Relaxed point defects in Na3InSb2 (Ibam)

Each is one defect in a periodic cell, named by the atoms that it adds and removes. Nearby atoms may have rearranged, and its site needn't be the most stable one. Unless it was free, the lattice is the bulk crystal's, which may come from another functional.

One Sb vacancy (In8Na24Sb15, charge -1), relaxed in r2SCAN+rVV10:
47
Lattice="0 -6.5394 7.0574 0 -6.5394 -7.0574 15.294 0 0" pbc="T T T"
In 0.107 -6.445 -5.46
Na 7.637 -6.549 -5.284
Na 12.616 -8.206 -3.763
Sb 9.441 -8.333 -3.526
Na 4.965 -8.141 -3.454
Na 10.363 -4.953 -3.484
Sb 13.444 -5.039 -3.51
Sb 5.811 -4.763 -3.544
Sb 1.92 -8.088 -3.444
Na 2.688 -4.879 -3.191
In 15.26 -6.558 -1.86
Na 0.091 -9.897 -1.776
In 7.659 -9.814 -1.768
Na 7.617 -6.556 -1.759
In 7.616 -3.273 -1.785
Na 15.234 -3.2 -1.797
Na 5.009 -11.477 0.001
Na 12.616 -11.417 -0.002
Sb 9.431 -11.3 -0.001
Sb 5.818 -8.38 -0.001
Na 10.448 -8.138 -0.001
Sb 13.609 -8.08 -0.005
Na 2.721 -7.953 0
Sb 1.731 -4.996 -0.004
Na 4.91 -4.943 -0.002
Sb 9.392 -4.751 -0.002
Na 12.61 -4.794 -0.006
Na 2.637 -1.856 0.009
Sb 5.809 -1.79 -0.003
Na 10.318 -1.611 -0.001
Sb 13.371 -1.48 -0.005
Na 0.09 -9.897 1.762
In 7.66 -9.813 1.765
Na 7.617 -6.554 1.754
In 7.616 -3.273 1.78
Na 15.228 -3.202 1.786
In 15.258 -6.559 1.85
Na 2.689 -4.881 3.183
Sb 1.919 -8.088 3.432
Sb 9.443 -8.331 3.523
Na 4.964 -8.141 3.454
Na 10.365 -4.953 3.482
Sb 13.445 -5.041 3.502
Sb 5.811 -4.762 3.54
Na 12.621 -8.209 3.757
Na 7.638 -6.547 5.278
In 0.11 -6.445 5.451

One interstitial Sb atom (In8Na24Sb17, charge +1), relaxed in r2SCAN+rVV10:
49
Lattice="0 -6.5394 7.0574 0 -6.5394 -7.0574 15.294 0 0" pbc="T T T"
In 0.005 -6.632 -5.346
Na 7.713 -6.411 -5.167
Na 2.78 -4.89 -3.695
Sb 1.895 -8.14 -3.648
Na 4.991 -8.058 -3.556
Sb 9.509 -8.275 -3.464
Na 12.68 -8.274 -3.507
Sb 13.57 -5.151 -3.513
Na 10.436 -4.863 -3.401
Sb 5.905 -4.624 -3.423
In 0.281 -6.616 -1.883
Na 15.181 -9.889 -1.718
In 7.734 -9.703 -1.692
Na 7.663 -6.462 -1.721
Na 0.131 -3.385 -1.748
In 7.708 -3.118 -1.681
Sb 13.474 -7.786 -0.153
Na 12.597 -4.734 -0.16
Sb 1.814 -11.646 -0.023
Na 2.827 -8.342 -0.039
Sb 1.955 -5.217 0.025
Na 5.041 -4.895 -0.006
Sb 9.435 -4.698 0.049
Sb 13.553 -1.666 -0.01
Na 4.984 -11.435 0.052
Sb 5.962 -8.303 0.098
Na 10.306 -7.858 0.087
Na 2.779 -1.682 0.079
Sb 5.934 -1.628 0.07
Sb 9.578 -11.125 0.18
Na 10.426 -1.744 0.468
Sb 12.387 -10.387 0.799
Na 0.09 -9.854 1.744
Na 0.104 -3.389 1.714
In 0.109 -6.61 1.755
In 7.627 -3.18 1.844
In 7.726 -9.661 1.947
Na 7.658 -6.461 1.891
Na 10.438 -4.793 3.049
Na 12.696 -8.396 3.39
Sb 13.569 -5.141 3.416
Sb 1.836 -8.068 3.553
Sb 9.585 -8.209 3.684
Na 4.976 -8.033 3.687
Na 2.741 -4.888 3.653
Sb 5.918 -4.66 3.667
In 15.292 -6.608 5.292
Na 7.823 -6.411 5.387
Na 11.897 -6.032 5.733

One interstitial Sb atom (In8Na24Sb17, charge +3), relaxed in r2SCAN+rVV10:
49
Lattice="0 -6.5394 7.0574 0 -6.5394 -7.0574 15.294 0 0" pbc="T T T"
In 0.284 -6.539 -5.223
Na 7.724 -6.62 -5.109
Na 12.667 -8.09 -3.946
Sb 13.417 -5.053 -3.679
Sb 9.578 -8.435 -3.468
Sb 1.926 -8.091 -3.477
Na 5.044 -8.139 -3.521
Na 2.795 -4.81 -3.512
Sb 5.916 -4.814 -3.355
Na 10.344 -5.034 -3.138
Na 15.29 -3.261 -1.88
In 0.164 -6.633 -1.781
In 7.828 -9.854 -1.723
Na 11.643 -9.901 -1.658
Na 15.178 -9.818 -1.727
Na 7.7 -6.656 -1.621
In 7.65 -3.307 -1.605
Sb 13.424 -7.74 -0.155
Sb 1.806 -5.022 -0.088
Sb 1.832 -11.576 -0.022
Na 2.887 -8.298 0.016
Na 4.975 -4.926 -0.016
Na 2.794 -1.68 -0.002
Na 10.343 -1.717 -0.029
Sb 13.554 -1.375 0.049
Na 4.985 -11.622 0.133
Sb 9.458 -4.834 0.089
Sb 5.913 -1.803 0.14
Sb 6.074 -8.628 0.154
Na 12.556 -4.722 0.178
Sb 9.655 -11.426 0.28
Na 10.272 -7.974 0.544
Sb 12.568 -11.745 0.599
Na 15.19 -9.74 1.59
In 0.017 -6.493 1.686
Na 0.103 -3.284 1.831
In 7.699 -3.335 1.847
Na 7.58 -6.623 1.905
In 7.78 -9.9 2.054
Na 10.324 -5.222 3.15
Sb 1.763 -7.981 3.432
Sb 13.498 -5.089 3.485
Na 12.63 -8.2 3.583
Sb 9.539 -8.378 3.733
Na 4.941 -8.18 3.69
Na 2.836 -4.873 3.664
Sb 5.967 -4.739 3.681
In 0.074 -6.468 5.221
Na 7.747 -6.568 5.442

One interstitial Sb atom (In8Na24Sb17, charge -1), loosely relaxed in r2SCAN+rVV10:
49
Lattice="0 -6.5394 7.0574 0 -6.5394 -7.0574 15.294 0 0" pbc="T T T"
In 0.025 -6.688 -5.385
Na 7.555 -6.503 -5.3
Sb 1.889 -8.195 -3.752
Na 2.686 -5.024 -3.651
Na 10.292 -4.953 -3.652
Sb 9.408 -8.296 -3.605
Na 12.523 -8.081 -3.63
Sb 13.512 -5.092 -3.621
Na 4.975 -8.1 -3.494
Sb 5.757 -4.724 -3.533
In 0.078 -6.702 -1.952
In 7.696 -9.753 -1.759
Na 7.691 -6.511 -1.78
Na 0.068 -3.263 -1.822
In 7.59 -3.264 -1.76
Na 0.557 -9.868 -1.733
Na 12.516 -4.735 -0.599
Sb 13.613 -8.386 -0.403
Sb 1.852 -5.113 -0.203
Na 4.978 -4.977 -0.234
Sb 13.463 -1.561 -0.06
Na 4.984 -11.485 -0.05
Sb 5.864 -8.293 -0.032
Sb 9.421 -4.699 -0.049
Sb 5.773 -1.766 -0.002
Sb 1.936 -11.736 0.121
Sb 9.422 -11.203 0.077
Na 2.654 -1.802 0.114
Na 10.306 -1.564 0.073
Na 2.816 -8.273 0.225
Na 12.524 -11.529 0.276
Na 10.601 -7.995 0.424
In 0.067 -6.778 1.388
Na 0.019 -9.885 1.716
In 7.607 -3.243 1.721
In 7.574 -9.773 1.797
Na 7.642 -6.509 1.762
Na 14.97 -3.581 1.834
Sb 12.815 -6.05 2.091
Na 2.78 -4.861 3.069
Sb 1.699 -7.842 3.499
Sb 9.402 -8.33 3.579
Na 10.269 -4.91 3.616
Sb 5.878 -4.716 3.553
Na 4.865 -8.106 3.748
Na 12.528 -8.499 3.864
Sb 13.247 -4.384 4.402
Na 7.654 -6.522 5.338
In 15.182 -6.367 5.277

One interstitial Sb atom (In8Na24Sb17, charge +2, atomic moments summing to 0.4 μB), relaxed in r2SCAN+rVV10:
49
Lattice="0 -6.5394 7.0574 0 -6.5394 -7.0574 15.294 0 0" pbc="T T T"
In 0.252 -6.504 -5.257
Na 7.739 -6.625 -5.135
Na 12.658 -8.061 -3.98
Sb 9.577 -8.445 -3.464
Na 5.004 -8.165 -3.511
Sb 1.885 -8.051 -3.484
Sb 13.542 -5.074 -3.516
Na 2.776 -4.822 -3.52
Sb 5.907 -4.835 -3.386
Na 10.414 -5.046 -3.21
Na 0.078 -3.254 -1.804
In 7.769 -9.866 -1.728
Na 15.193 -9.793 -1.712
In 0.155 -6.56 -1.732
Na 11.717 -9.916 -1.613
Na 7.715 -6.659 -1.65
In 7.651 -3.331 -1.636
Sb 13.458 -7.773 -0.052
Sb 1.864 -11.56 -0.043
Sb 1.87 -5.009 0.004
Na 2.801 -1.67 0.001
Na 10.322 -1.698 -0.032
Sb 13.513 -1.374 -0.004
Na 5.01 -11.596 0.099
Sb 6.01 -8.55 0.127
Na 2.834 -8.257 0.067
Na 4.992 -4.95 0.051
Sb 9.468 -4.831 0.082
Na 12.576 -4.753 0.133
Sb 5.924 -1.803 0.115
Sb 9.561 -11.414 0.157
Na 10.312 -7.968 0.54
Sb 12.445 -11.82 0.729
Na 15.182 -9.777 1.612
In 0.056 -6.491 1.728
Na 0.07 -3.255 1.813
In 7.696 -3.336 1.845
Na 7.594 -6.618 1.883
In 7.742 -9.905 1.979
Na 10.349 -5.212 3.184
Sb 1.796 -8.021 3.461
Sb 13.514 -5.075 3.493
Na 12.658 -8.214 3.601
Na 2.783 -4.863 3.588
Sb 5.92 -4.768 3.635
Sb 9.53 -8.41 3.686
Na 4.95 -8.184 3.694
In 0.085 -6.466 5.228
Na 7.721 -6.583 5.376

One interstitial In atom (In9Na24Sb16, charge +3), relaxed in r2SCAN+rVV10:
49
Lattice="0 -6.5394 7.0574 0 -6.5394 -7.0574 15.294 0 0" pbc="T T T"
In 0.046 -6.541 -5.294
Na 7.604 -6.545 -5.304
Na 12.535 -8.195 -3.817
Sb 9.419 -8.3 -3.56
Na 10.324 -5.049 -3.593
Sb 5.899 -4.654 -3.595
Na 4.894 -8.185 -3.514
Sb 1.709 -8.048 -3.463
Sb 13.492 -5.115 -3.53
Na 2.745 -4.869 -3.441
In 7.579 -9.81 -1.772
Na 15.09 -9.81 -1.766
Na 7.617 -6.52 -1.773
Na 0.115 -3.274 -1.765
In 7.525 -3.271 -1.775
In 15.261 -6.505 -1.747
Na 10.36 -8.396 -0.598
Na 12.709 -4.548 -0.427
Sb 1.711 -11.572 -0.068
Na 2.747 -1.674 -0.09
Na 4.902 -11.442 -0.025
Sb 9.419 -11.321 0.014
Sb 5.893 -8.329 0.04
Na 2.725 -8.244 -0.014
Sb 1.807 -5.1 -0.005
Sb 9.623 -4.789 -0.036
Sb 5.898 -1.893 0.047
Na 10.331 -1.493 0.044
Sb 13.497 -1.428 -0.003
Sb 13.388 -7.987 0.136
Na 4.931 -5.022 0.132
Na 12.538 -11.427 0.273
In 7.753 -9.753 1.746
Na 0.002 -3.273 1.712
Na 0.003 -9.809 1.816
In 0.072 -6.541 1.765
Na 7.775 -6.543 1.758
In 11.383 -6.539 1.76
In 7.754 -3.333 1.766
Na 4.93 -8.057 3.391
Sb 13.386 -5.095 3.391
Sb 1.808 -7.986 3.535
Na 2.724 -4.836 3.535
Sb 5.895 -4.753 3.477
Sb 9.621 -8.298 3.553
Na 12.712 -8.532 3.949
Na 10.359 -4.686 4.118
Na 7.615 -6.563 5.292
In 15.263 -6.578 5.274

One interstitial In atom (In9Na24Sb16, charge +1), relaxed in r2SCAN+rVV10:
49
Lattice="0 -6.5394 7.0574 0 -6.5394 -7.0574 15.294 0 0" pbc="T T T"
Na 7.712 -6.501 -5.299
In 15.272 -6.481 -5.304
Na 2.744 -4.8 -3.691
Sb 9.444 -8.348 -3.552
Na 12.639 -8.28 -3.557
Sb 1.856 -7.944 -3.644
Sb 5.887 -4.717 -3.555
Na 4.96 -8.137 -3.539
Sb 13.412 -5.114 -3.471
Na 10.304 -5.18 -3.093
In 7.653 -9.808 -1.774
Na 0.059 -9.744 -1.799
In 0.152 -6.536 -1.771
Na 7.562 -6.539 -1.767
Na 0.06 -3.324 -1.756
In 7.655 -3.273 -1.758
Na 12.61 -11.653 -0.592
Na 10.302 -7.9 -0.434
Na 4.949 -11.507 -0.061
Sb 13.414 -7.955 -0.073
Sb 1.801 -11.528 0.001
Sb 9.569 -11.22 -0.017
Sb 5.889 -8.362 0.02
Na 4.963 -4.948 0.005
Na 12.639 -4.795 0.018
Sb 9.443 -4.728 0.024
Sb 5.899 -1.729 -0.03
Na 2.736 -1.639 0.048
Sb 13.556 -1.511 0.013
Na 2.748 -8.275 0.147
Sb 1.857 -5.129 0.1
Na 10.417 -1.631 0.238
In 7.699 -9.81 1.762
In 11.711 -9.807 1.762
Na 15.146 -9.803 1.755
Na 7.71 -6.577 1.768
In 15.273 -6.594 1.761
Na 0.073 -3.268 1.755
In 7.588 -3.268 1.764
Na 10.415 -4.906 3.291
Sb 9.568 -8.402 3.541
Sb 1.805 -8.084 3.511
Sb 13.556 -5.029 3.504
Na 2.728 -4.894 3.469
Na 4.953 -8.105 3.574
Sb 5.897 -4.809 3.553
Na 12.601 -7.958 4.12
In 0.123 -6.538 5.286
Na 7.808 -6.54 5.29

Sb in place of one Na atom (In8Na23Sb17, charge +2), relaxed in r2SCAN+rVV10:
48
Lattice="0 -6.5394 7.0574 0 -6.5394 -7.0574 15.294 0 0" pbc="T T T"
Na 7.554 -6.642 -5.473
In 0.119 -6.48 -5.167
Sb 5.64 -4.809 -3.816
Na 4.918 -8.208 -3.748
Sb 9.385 -8.385 -3.65
Na 10.409 -5.038 -3.563
Na 12.58 -8.193 -3.457
Sb 1.862 -7.97 -3.451
Sb 13.533 -5.045 -3.49
Na 2.604 -4.78 -3.257
Na 7.487 -6.589 -1.934
In 7.667 -9.87 -1.845
Na 0.034 -9.77 -1.756
In 7.783 -3.239 -1.809
In 0.002 -6.515 -1.713
Na 15.247 -3.202 -1.725
Sb 5.784 -2.078 -0.182
Na 10.37 -8.158 -0.057
Sb 9.409 -4.887 -0.138
Na 12.575 -4.905 -0.058
Na 2.661 -1.684 -0.056
Sb 9.432 -11.311 -0.026
Na 12.582 -11.305 0.033
Sb 5.804 -8.542 0.041
Na 2.66 -8.11 -0.015
Sb 13.506 -8.013 0.025
Sb 1.77 -4.986 0.025
Na 10.455 -1.563 -0.024
Sb 13.631 -1.247 0.048
Sb 1.946 -11.459 0.086
Na 4.831 -5.078 0.243
Sb 4.854 -11.357 0.354
In 7.653 -3.379 1.663
Na 0.019 -9.754 1.813
In 7.797 -9.848 1.823
Na 7.652 -6.605 1.793
In 0.005 -6.492 1.759
Na 0.004 -3.196 1.804
Na 12.635 -8.219 3.414
Sb 9.513 -8.298 3.548
Sb 1.835 -7.965 3.518
Na 2.717 -4.799 3.505
Sb 5.848 -4.751 3.462
Na 4.926 -8.115 3.588
Na 10.379 -4.967 3.626
Sb 13.533 -5.044 3.552
In 0.079 -6.516 5.227
Na 7.49 -6.536 5.332

Sb in place of one Na atom (In8Na23Sb17, charge +1, atomic moments summing to 0.4 μB), relaxed in r2SCAN+rVV10:
48
Lattice="0 -6.5394 7.0574 0 -6.5394 -7.0574 15.294 0 0" pbc="T T T"
Na 7.563 -6.594 -5.44
In 0.098 -6.486 -5.197
Na 4.944 -8.18 -3.724
Sb 5.781 -4.755 -3.696
Sb 9.413 -8.343 -3.614
Na 12.578 -8.199 -3.484
Sb 1.854 -7.962 -3.467
Na 10.366 -5.015 -3.539
Sb 13.519 -5.035 -3.509
Na 2.704 -4.791 -3.32
In 7.68 -9.879 -1.857
Na 7.534 -6.595 -1.86
Na 0.01 -9.763 -1.774
In 7.694 -3.339 -1.811
In -0.001 -6.503 -1.732
Na 15.265 -3.206 -1.738
Sb 9.462 -11.332 -0.063
Na 10.367 -8.145 -0.069
Sb 9.455 -4.859 -0.064
Sb 5.795 -2 -0.08
Na 2.678 -1.675 -0.065
Sb 1.888 -11.45 0.025
Na 12.584 -11.329 0.024
Sb 5.765 -8.577 -0.006
Na 2.659 -8.116 -0.017
Sb 13.518 -8.018 0.017
Sb 1.773 -4.997 0.017
Na 12.594 -4.878 0
Na 10.406 -1.601 -0.043
Sb 13.604 -1.299 0.04
Na 4.851 -5.009 0.228
Sb 4.769 -11.409 0.289
In 7.679 -3.356 1.688
In 7.782 -9.859 1.773
Na 0.029 -9.755 1.82
Na 7.645 -6.616 1.76
In 0.007 -6.493 1.767
Na 0.011 -3.204 1.803
Na 12.588 -8.207 3.423
Sb 9.467 -8.336 3.545
Sb 1.838 -7.963 3.522
Sb 13.511 -5.037 3.536
Sb 5.862 -4.762 3.462
Na 4.944 -8.126 3.584
Na 10.345 -4.984 3.555
Na 2.748 -4.799 3.603
In 0.052 -6.507 5.235
Na 7.501 -6.564 5.33

Na in place of one Sb atom (In8Na25Sb15, charge +2), relaxed in r2SCAN+rVV10:
48
Lattice="0 -6.5394 7.0574 0 -6.5394 -7.0574 15.294 0 0" pbc="T T T"
In 15.195 -6.521 -5.629
Na 7.703 -6.527 -5.101
Na 12.505 -8.249 -3.797
Sb 1.793 -7.902 -3.81
Sb 13.501 -5.053 -3.746
Na 4.947 -8.022 -3.632
Sb 9.388 -8.361 -3.358
Na 10.358 -4.881 -3.423
Sb 5.842 -4.725 -3.357
Na 2.737 -4.824 -3.175
In 15.167 -6.588 -1.968
Na 0.099 -9.862 -1.915
Na 15.172 -3.296 -1.842
In 7.565 -9.769 -1.614
Na 7.646 -6.511 -1.607
In 7.571 -3.152 -1.619
Na 2.883 -7.92 -0.57
Sb 13.62 -8.112 -0.053
Sb 1.681 -5.153 -0.131
Na 4.995 -4.944 -0.082
Sb 13.287 -1.677 -0.057
Na 12.513 -11.375 0.008
Na 10.413 -8.16 0.037
Na 10.22 -1.51 0.044
Sb 9.361 -11.238 0.138
Na 12.463 -4.94 0.112
Na 2.594 -2.169 0.052
Sb 5.688 -1.662 0.126
Sb 5.82 -8.311 0.178
Sb 9.305 -4.623 0.161
Na 5.368 -11.373 0.61
Na 0.22 -9.837 1.717
Na 15.164 -3.301 1.694
In 15.251 -6.566 1.776
Na 7.583 -6.456 1.93
In 7.529 -3.193 1.931
In 7.718 -9.719 1.963
Na 2.763 -4.645 2.706
Na 4.904 -8.209 3.354
Sb 13.469 -5.093 3.549
Na 12.559 -8.257 3.652
Sb 9.42 -8.24 3.704
Sb 1.783 -7.853 3.685
Na 10.315 -4.931 3.669
Sb 5.7 -4.681 3.705
Na 7.534 -6.469 5.407
In 15.141 -6.525 5.471
Na 3.385 -5.968 5.522

Na in place of one Sb atom (In8Na25Sb15, charge +4), relaxed in r2SCAN+rVV10:
48
Lattice="0 -6.5394 7.0574 0 -6.5394 -7.0574 15.294 0 0" pbc="T T T"
In 14.857 -6.744 -5.222
Na 7.701 -6.455 -5.171
Sb 1.741 -7.864 -3.784
Na 5.015 -7.988 -3.63
Na 12.399 -8.33 -3.452
Sb 13.42 -5.049 -3.544
Sb 9.378 -8.282 -3.406
Na 10.243 -4.862 -3.404
Sb 5.874 -4.676 -3.374
Na 2.838 -4.826 -2.999
Na 0.09 -9.918 -1.929
In 15.233 -6.557 -1.814
In 7.575 -9.747 -1.695
Na 7.643 -6.471 -1.652
Na 15.186 -3.321 -1.702
In 7.591 -3.097 -1.675
Na 2.898 -7.908 -0.561
Sb 13.729 -8.191 0.028
Na 10.365 -8.127 -0.028
Sb 1.761 -5.121 -0.033
Na 5.075 -4.902 0.033
Sb 13.206 -1.616 0.021
Na 10.139 -1.393 -0.018
Na 12.448 -11.348 0.067
Sb 9.366 -11.184 0.062
Sb 5.834 -8.285 0.072
Na 12.474 -5.041 0.057
Sb 9.385 -4.607 0.066
Sb 5.756 -1.635 0.109
Na 2.668 -2.123 0.164
Na 5.245 -11.294 0.672
Na 15.159 -3.349 1.681
In 0.04 -6.563 1.803
Na 7.633 -6.441 1.847
In 7.644 -3.144 1.839
Na 0.243 -9.9 1.902
In 7.731 -9.69 1.886
Na 2.775 -4.571 2.854
Na 4.838 -8.327 3.018
Na 12.441 -8.328 3.282
Sb 13.4 -5.108 3.493
Sb 5.774 -4.602 3.528
Sb 9.409 -8.198 3.647
Na 10.237 -4.894 3.631
Sb 1.741 -7.806 3.85
In 14.807 -6.738 5.245
Na 7.53 -6.41 5.331
Na 4.014 -6.324 5.321

In in place of one Sb atom (In9Na24Sb15, charge -1, atomic moments summing to 0.3 μB), relaxed in r2SCAN+rVV10:
48
Lattice="0 -6.5394 7.0574 0 -6.5394 -7.0574 15.294 0 0" pbc="T T T"
In 0.007 -6.462 -5.355
Na 7.652 -6.524 -5.287
Na 12.603 -8.214 -3.616
Sb 9.453 -8.33 -3.53
Sb 1.82 -8.05 -3.472
Na 4.916 -8.105 -3.485
Na 10.355 -4.952 -3.463
Na 2.703 -4.873 -3.517
Sb 5.85 -4.72 -3.529
Sb 13.429 -5.064 -3.448
Na 15.287 -9.863 -1.797
In 7.654 -9.783 -1.765
In 15.291 -6.554 -1.796
Na 7.654 -6.516 -1.767
In 7.64 -3.254 -1.762
Na 15.276 -3.236 -1.764
In 1.983 -11.728 -0.007
Na 5.025 -11.443 0.003
Na 12.599 -11.414 -0.016
Sb 9.443 -11.264 -0.003
Sb 5.865 -8.298 0
Na 2.711 -8.21 0
Na 10.404 -8.102 -0.003
Sb 13.541 -8.062 -0.003
Sb 1.783 -5.053 -0.002
Na 4.927 -4.969 -0.001
Na 12.585 -4.826 0
Sb 9.436 -4.725 -0.002
Na 2.709 -1.872 -0.016
Sb 5.849 -1.777 -0.002
Na 10.336 -1.599 -0.004
Sb 13.431 -1.481 -0.007
Na 15.286 -9.865 1.791
In 7.657 -9.783 1.762
In 15.292 -6.555 1.79
Na 7.655 -6.515 1.765
In 7.64 -3.254 1.759
Na 15.279 -3.234 1.759
Sb 13.427 -5.058 3.437
Sb 9.454 -8.33 3.527
Sb 1.821 -8.057 3.464
Na 4.917 -8.104 3.467
Na 10.351 -4.954 3.462
Na 2.707 -4.877 3.506
Sb 5.85 -4.721 3.525
Na 12.604 -8.214 3.609
In 0.007 -6.462 5.342
Na 7.65 -6.525 5.283

One interstitial Na atom (In16Na49Sb32, charge +1), relaxed in r2SCAN+rVV10:
97
Lattice="0 0 14.1148 0 -13.0788 7.0574 15.294 0 0" pbc="T T T"
Na 0.035 -3.247 1.758
In 7.61 -3.243 1.778
Na 10.321 -4.968 3.449
Sb 13.507 -5.04 3.481
Na 2.722 -4.831 3.53
Sb 5.847 -4.729 3.546
Sb 9.444 -1.802 3.513
Na 12.591 -1.678 3.522
Na 4.951 -1.561 3.543
Sb 1.826 -1.447 3.514
Na 7.652 -6.526 5.298
In 15.289 -6.525 5.268
In 7.661 -3.263 5.282
Na 0.062 -3.241 5.263
In 0.028 -0.001 5.294
Na 7.663 0 5.3
Na 10.391 -8.393 6.455
Na 12.622 -4.611 6.548
Sb 1.771 -11.587 7.048
Sb 9.426 -11.315 7.029
Sb 13.464 -7.991 7.015
Sb 9.5 -4.73 7.033
Sb 13.498 -1.466 7.03
Na 4.918 -11.484 7.078
Sb 5.877 -8.327 7.082
Na 2.715 -8.249 7.078
Sb 1.767 -5.087 7.063
Na 4.937 -4.97 7.073
Sb 5.88 -1.828 7.069
Na 2.722 -1.707 7.06
Na 10.345 -1.549 7.113
Na 12.572 -11.424 7.175
In 0.007 -13.068 8.824
Na 7.628 -13.077 8.816
In 7.697 -9.798 8.819
Na 15.248 -9.797 8.826
Na 7.74 -6.541 8.83
Na 11.39 -6.543 8.829
In 15.246 -6.543 8.823
In 7.698 -3.281 8.829
Na 15.243 -3.29 8.824
In 0.008 -0.017 8.821
Na 10.349 -11.535 10.525
Na 12.571 -1.653 10.48
Sb 13.5 -11.618 10.62
Na 2.724 -11.372 10.554
Sb 5.879 -11.253 10.583
Sb 9.5 -8.355 10.616
Na 4.939 -8.111 10.559
Sb 1.768 -7.997 10.58
Sb 13.462 -5.093 10.633
Na 2.717 -4.845 10.571
Sb 5.875 -4.75 10.566
Sb 9.424 -1.762 10.619
Na 4.918 -1.591 10.578
Sb 1.771 -1.496 10.592
Na 12.621 -8.474 11.105
Na 10.389 -4.685 11.192
Na 7.648 -6.55 12.345
Na 0.064 -9.837 12.384
In 7.657 -9.815 12.368
In 15.287 -6.556 12.375
In 7.594 -3.256 12.369
Na 15.26 -3.267 12.357
Na 7.598 0 12.361
In 15.269 -0.002 12.351
Sb 1.823 -11.635 14.129
Na 4.946 -11.522 14.093
Na 12.586 -11.408 14.14
Sb 9.443 -11.273 14.134
Sb 5.846 -8.347 14.107
Na 2.719 -8.246 14.129
Sb 1.794 -5.073 14.097
Na 4.927 -4.969 14.108
Sb 5.807 -1.8 14.125
Na 2.678 -1.68 14.104
Na 10.351 -1.592 14.097
Sb 13.493 -1.463 14.14
Na 10.32 -8.105 14.198
Sb 13.504 -8.039 14.167
Sb 9.41 -4.745 14.166
Na 12.595 -4.85 14.263
Na 7.629 -13.076 15.888
Na 0.033 -9.832 15.887
In 7.607 -9.834 15.872
In 0.04 -6.54 15.88
Na 7.59 -6.538 15.886
Na 12.591 -8.224 17.493
Sb 13.494 -11.617 17.62
Na 10.354 -11.495 17.643
Sb 5.806 -11.279 17.645
Sb 9.413 -8.336 17.594
Na 4.932 -8.108 17.642
Na 2.672 -11.408 17.655
Sb 1.798 -8.007 17.655
In 7.596 -9.824 19.393
Na 15.259 -9.807 19.39

Na in place of one In atom (In15Na49Sb32, charge -2), relaxed in r2SCAN+rVV10:
96
Lattice="0 0 14.1148 0 -13.0788 7.0574 15.294 0 0" pbc="T T T"
In 7.648 -3.266 1.765
Na 0.003 -3.214 1.769
Na 15.292 0.001 1.759
Na 12.574 -1.566 3.255
Sb 13.487 -5.044 3.535
Na 10.378 -4.943 3.484
Sb 5.877 -4.754 3.546
Sb 9.433 -1.796 3.533
Sb 1.923 -1.585 3.596
Na 2.705 -4.789 3.656
Na 4.974 -1.608 3.668
Na 0.006 -9.808 5.314
Na 7.692 -6.53 5.3
In 15.257 -6.532 5.293
Na 0.002 -3.268 5.284
In 7.664 -3.267 5.313
Na 2.668 -1.672 6.795
Na 4.977 -11.463 6.934
Sb 1.926 -11.485 6.993
Sb 9.431 -11.269 7.043
Na 2.694 -8.275 6.975
Sb 5.869 -8.308 7.05
Na 10.434 -1.578 7.042
Sb 13.547 -1.438 7.007
Na 10.376 -8.135 7.124
Sb 13.484 -8.021 7.056
Sb 1.781 -5.109 7.075
Na 4.91 -4.958 7.084
Na 12.629 -4.821 7.078
Sb 9.467 -4.728 7.081
Sb 5.845 -1.798 7.068
Na 12.578 -11.503 7.305
Na 7.644 -13.069 8.816
Na 0 -9.858 8.823
In 7.646 -9.797 8.818
In 0.004 -6.592 8.82
Na 7.645 -6.518 8.823
Na 0.004 -3.253 8.818
In 7.642 -3.258 8.826
Na 2.72 -11.505 10.309
Na 10.388 -4.955 10.534
Sb 13.37 -11.485 10.642
Sb 5.863 -11.266 10.596
Sb 9.427 -8.31 10.583
Na 4.919 -8.128 10.563
Sb 1.812 -8.019 10.586
Sb 13.522 -5.108 10.565
Na 2.667 -4.82 10.598
Sb 5.833 -4.732 10.578
Sb 9.453 -1.801 10.572
Na 4.863 -1.581 10.634
Sb 1.753 -1.438 10.635
Na 10.32 -11.463 10.727
Na 12.599 -8.276 10.692
Na 12.623 -1.677 10.868
In 0.001 -13.073 12.163
Na 15.29 -9.809 12.324
Na 7.621 -6.53 12.349
In 7.642 -3.273 12.335
Na 7.652 -13.066 12.37
In 7.644 -9.792 12.362
In 0.039 -6.536 12.35
Na 0.004 -3.266 12.362
Na 12.624 -11.375 13.834
Na 12.601 -4.8 13.997
Na 10.32 -1.599 13.985
Sb 1.749 -11.621 14.058
Na 4.861 -11.494 14.093
Sb 9.455 -11.258 14.12
Na 2.666 -8.257 14.09
Sb 5.833 -8.336 14.125
Sb 13.518 -7.966 14.131
Sb 1.811 -5.051 14.106
Sb 9.424 -4.755 14.11
Sb 5.861 -1.799 14.105
Sb 13.373 -1.592 14.051
Na 10.382 -8.102 14.166
Na 4.923 -4.936 14.154
Na 2.72 -1.567 14.372
In 0.001 -13.069 15.878
Na 7.649 -13.064 15.878
Na 0.001 -9.811 15.879
In 7.647 -9.81 15.877
Na 7.646 -6.55 15.884
In 0.001 -6.477 15.88
Sb 5.839 -11.261 17.635
Sb 9.464 -8.339 17.624
Na 4.91 -8.103 17.605
Sb 1.778 -7.961 17.627
Sb 13.549 -11.624 17.699
Na 10.437 -11.489 17.68
Na 12.628 -8.25 17.685
Na 2.669 -11.373 17.909
Na 7.643 -13.072 19.38
In 7.654 -9.791 19.391
In 0.002 -13.074 19.594
